Relaxed surfaces of Cu2SiSe3 (Imm2)

Miller indices refer to the conventional cell with roughly a = 3.8 Å, b = 11.5 Å, c = 5.5 Å. A slab's termination, or an adsorbate's site, needn't be the most stable one. Unless it was free, the lattice is the bulk crystal's, which may come from another functional.

A (100) slab (12 Cu, 18 Se and 6 Si atoms), relaxed in r2SCAN+rVV10:
36
Lattice="5.5091 0 0 0 11.502 0 0 0 23.8167" pbc="T T F"
Se 4.18 1.846 6.722
Se 4.18 9.656 6.722
Se 4.065 5.751 7.141
Cu 5.091 3.724 7.797
Cu 5.091 7.778 7.797
Si 4.667 0 7.893
Cu 3.188 1.798 8.86
Si 2.698 5.751 8.897
Cu 3.188 9.704 8.86
Se 1.585 3.745 8.981
Se 1.585 7.757 8.981
Se 1.17 0 9.135
Cu 0.027 3.784 10.773
Cu 0.027 7.718 10.773
Se 4.099 5.751 10.87
Se 4.108 1.869 11.033
Se 4.108 9.633 11.033
Si 5.409 0 11.092
Si 2.655 5.751 12.725
Se 1.353 3.882 12.784
Se 1.353 7.62 12.784
Se 1.345 0 12.947
Cu 2.781 1.967 13.044
Cu 2.781 9.534 13.044
Se 3.924 5.751 14.682
Se 4.34 2.006 14.836
Se 4.34 9.496 14.836
Si 5.453 0 14.92
Cu 0.433 3.953 14.956
Cu 0.433 7.549 14.956
Si 1.912 5.751 15.924
Cu 2.337 2.027 16.02
Cu 2.337 9.475 16.02
Se 1.31 0 16.676
Se 1.425 3.905 17.094
Se 1.425 7.597 17.094

A (010) slab (6 Cu, 9 Se and 3 Si atoms), relaxed in r2SCAN+rVV10:
18
Lattice="3.8707 0 0 0 5.5091 0 0 0 29.4593" pbc="T T F"
Se 0 4.165 6.998
Cu 1.935 3.075 7.734
Si 0 5.238 8.948
Se 1.935 1.165 9.035
Cu 1.935 2.729 10.853
Se 0 4.087 10.899
Se 1.935 1.351 12.824
Cu 0 5.491 12.835
Si 1.935 2.556 14.73
Se 0 4.004 14.73
Se 1.935 1.351 16.636
Cu 0 5.491 16.624
Cu 1.935 2.729 18.606
Se 0 4.087 18.561
Se 1.935 1.165 20.425
Si 0 5.238 20.511
Cu 1.935 3.075 21.725
Se 0 4.165 22.461

A (112) slab (10 Cu, 15 Se and 5 Si atoms), relaxed in r2SCAN+rVV10 with the first 10 atoms held:
30
Lattice="6.6638 0 0 -2.1384 8.3546 0 0 0 24.3349" pbc="T T F"
Si 5.585 0.656 10.599
Se 2.285 6.891 10.657
Se -1.106 5.049 11.475
Cu 0.04 7.125 11.486
Se 2.189 3.265 12.206
Cu 3.299 5.36 12.209
Si 0.045 3.634 12.801
Se 5.548 1.514 12.859
Cu 3.303 1.748 13.689
Se 0.018 8.027 13.678
Se 1.163 7.264 6.88
Se 4.383 5.623 7.57
Cu -0.812 7.312 8.183
Cu 3.183 0.712 8.27
Se 1.226 3.974 8.434
Si 2.297 5.944 8.357
Cu -0.985 4.447 9.146
Se 4.585 2.21 9.309
Cu 2.254 2.455 9.929
Se 1.097 0.341 10.047
Se 3.35 6.37 14.32
Cu 6.546 0.173 14.722
Si 1.188 6.599 15.007
Se 0.107 4.415 15.065
Cu 4.428 4.518 15.172
Cu 1.139 2.386 15.822
Se 3.449 2.66 16.099
Si 4.692 0.742 16.204
Se 0.08 0.772 17.095
Se 1.265 7.413 17.132

A (011) slab (12 Cu, 18 Se and 6 Si atoms), relaxed in r2SCAN+rVV10 with the first 16 atoms held:
36
Lattice="6.6638 0 0 -2.2483 7.4077 0 0 0 29.0457" pbc="T T F"
Se -0.037 2.011 11.511
Se -1.161 5.715 11.511
Cu 2.208 2.693 12.039
Cu 1.084 6.397 12.039
Se 3.354 1.018 13.265
Se 2.23 4.722 13.265
Cu 5.613 1.704 13.67
Cu 4.489 5.407 13.67
Se 0.06 0.018 14.914
Se -1.065 3.722 14.914
Si 2.203 0.669 15.172
Si 1.079 4.373 15.172
Se 2.24 2.703 16.48
Se 1.116 6.406 16.48
Cu 4.485 3.384 17.007
Cu 3.361 7.088 17.007
Se 1.02 0.05 8.183
Se -0.231 4.235 8.17
Cu 0.927 2.302 8.318
Cu 2.968 0.942 9.137
Cu 1.88 4.566 9.137
Se 2.221 6.74 9.923
Se 3.388 3.044 9.972
Si -1.11 3.728 10.192
Si 4.384 7.376 10.19
Se 5.674 1.719 18.222
Se 4.467 5.405 18.251
Cu 1.198 2.532 18.687
Cu 0.109 5.924 18.66
Se 2.511 0.741 19.549
Se 1.155 4.395 20.107
Si 4.567 1.453 20.188
Si 3.312 4.971 20.169
Cu 0.861 0.327 20.982
Se 4.515 3.397 21.464
Se 3.219 7.066 21.548

A (121) slab (10 Cu, 15 Se and 5 Si atoms), relaxed in r2SCAN+rVV10 with the first 10 atoms held:
30
Lattice="6.6638 0 0 1.1531 6.6334 0 0 0 27.3235" pbc="T T F"
Si 5.614 2.59 11.615
Se 1.093 3.215 11.931
Cu 1.08 5.483 12.618
Se 3.339 6.241 12.864
Cu 2.207 1.87 13.571
Se 4.452 2.717 13.732
Si 4.49 5.044 14.389
Se 6.633 5.669 14.705
Cu 5.466 1.304 15.393
Se 1.062 2.062 15.638
Se 5.892 1.402 7.112
Cu 3.845 0.882 7.873
Se 1.301 4.599 8.017
Cu 6.088 3.326 8.486
Si 0.051 0.083 8.755
Se 2.147 0.822 9.325
Cu 2.075 3.184 9.737
Se 4.439 3.784 10.096
Cu 4.533 6.044 10.799
Se 5.601 0.29 10.961
Se 3.238 5.153 16.452
Cu 0.869 4.237 16.668
Si 2.172 0.767 17.119
Se 4.274 1.551 17.423
Cu 3.811 3.671 18.38
Cu 5.758 0.069 18.45
Se 6.173 4.507 18.649
Si 1.424 3.314 18.993
Se 1.139 0.946 19.194
Se 2.818 4.134 20.458

A (132) slab (12 Cu, 18 Se and 6 Si atoms), relaxed in r2SCAN+rVV10 with the first 12 atoms held:
36
Lattice="6.6638 0 0 0.0289 9.5015 0 0 0 23.9685" pbc="T T F"
Si 2.212 3.231 10.944
Se 2.175 0.813 10.995
Se 4.356 3.92 11.063
Cu 4.342 6.291 11.059
Se 6.601 7.087 11.072
Cu 6.623 9.458 11.088
Se 1.051 3.97 12.932
Si 1.088 6.388 12.881
Se 5.448 0.743 13.009
Cu 5.47 3.114 13.025
Se 3.232 7.077 13
Cu 3.218 9.448 12.996
Se 6.641 7.122 6.842
Se 4.487 4.179 6.853
Se 2.324 0.679 7.112
Cu 2.798 2.901 7.789
Cu 0.3 9.192 7.825
Si 5.021 6.056 7.953
Cu 5.331 3.356 8.939
Si 3.37 0.1 8.984
Cu 0.662 6.266 8.956
Se 1.084 3.88 9.101
Se 3.263 7.176 9.083
Se 5.481 0.894 9.158
Se 6.529 7.056 14.822
Si 6.604 9.449 14.798
Se 2.042 0.736 14.903
Se 4.18 3.939 14.959
Cu 1.741 3.066 15.202
Cu 3.987 6.406 15.202
Si 5.95 2.944 15.925
Cu 1.56 6.352 16.339
Cu 3.369 8.864 16.292
Se 5.461 0.726 16.668
Se 0.784 4.131 17.081
Se 3.507 6.909 17.426

A (143) slab (32 Cu, 48 Se and 16 Si atoms), relaxed in r2SCAN+rVV10 with the first 36 atoms held:
96
Lattice="12.8526 0 0 1.1357 13.2792 0 0 0 25.6365" pbc="T T F"
Si 0.645 6.559 10.743
Si 1.212 13.198 10.743
Se 1.159 4.363 10.758
Se 1.727 11.003 10.758
Se 10.559 0.159 11.16
Se 11.127 6.799 11.16
Cu 9.921 2.467 11.381
Cu 10.489 9.107 11.381
Se 7.586 2.688 11.724
Se 8.154 9.328 11.724
Cu 6.992 5.007 11.831
Cu 7.56 11.646 11.831
Si 3.574 0.748 12.18
Se 4.656 5.192 12.195
Si 4.142 7.388 12.18
Se 5.224 11.832 12.195
Se 1.204 0.988 12.597
Se 1.772 7.628 12.597
Cu 0.566 3.296 12.818
Cu 1.133 9.936 12.818
Se 11.083 3.518 13.161
Se 11.651 10.157 13.161
Cu 10.489 5.836 13.268
Cu 11.057 12.475 13.268
Si 7.071 1.577 13.617
Se 8.154 6.022 13.632
Si 7.639 8.217 13.617
Se 8.721 12.661 13.632
Se 4.701 1.818 14.034
Se 5.269 8.457 14.034
Cu 4.063 4.125 14.255
Cu 4.631 10.765 14.255
Se 1.727 4.347 14.598
Se 2.295 10.986 14.598
Cu 0.566 0.025 14.705
Cu 1.133 6.665 14.705
Se 9.902 0.082 7.338
Se 10.128 6.654 7.255
Se 6.867 2.641 7.43
Se 7.386 9.373 7.468
Cu 12.24 6.977 7.908
Se 4.194 4.957 8.01
Cu 8.974 2.069 8.145
Cu 9.513 8.779 8.121
Se 4.779 11.75 8.073
Se 0.504 0.882 8.773
Si 6.191 4.277 8.784
Se 1.319 7.644 8.837
Si 6.782 11.069 8.791
Cu 2.754 0.296 9.158
Cu 3.586 6.807 9.185
Si 10.586 12.414 9.228
Se 10.429 3.505 9.264
Si 9.913 5.708 9.301
Se 10.975 10.158 9.277
Cu 13.214 9.702 9.449
Cu 12.676 2.995 9.487
Cu 6.431 2.004 9.72
Se 7.572 6.025 9.728
Cu 6.994 8.73 9.733
Se 8.205 12.706 9.75
Cu 4.092 10.997 10.245
Se 4.044 1.897 10.301
Cu 3.536 4.327 10.252
Se 4.62 8.557 10.312
Se 11.072 0.253 15.061
Si 10.552 2.457 15.077
Se 11.649 6.902 15.074
Si 11.131 9.112 15.085
Se 8.169 2.718 15.439
Se 8.739 9.363 15.436
Cu 7.755 5.287 15.907
Cu 8.313 11.908 15.903
Se 5.826 11.942 16.042
Se 5.262 5.281 16.073
Se 2.347 7.865 16.281
Cu 3.98 1.133 16.377
Si 1.024 3.155 16.417
Cu 4.699 7.831 16.405
Si 1.605 10.026 16.519
Se 1.633 1.002 16.556
Cu 10.259 5.927 16.653
Cu 10.825 12.562 16.656
Se 11.588 3.544 16.881
Se 12.14 10.218 16.923
Cu 7.613 1.021 16.999
Cu 8.141 7.7 17.014
Si 4.297 3.516 17.091
Si 4.862 10.26 17.176
Cu 2.124 6.132 17.653
Se 5.523 1.912 18.013
Se 8.526 5.7 18.078
Se 6.103 8.656 18.098
Se 9.091 12.306 18.079
Se 2.885 10.852 18.236
Se 2.271 3.987 18.286
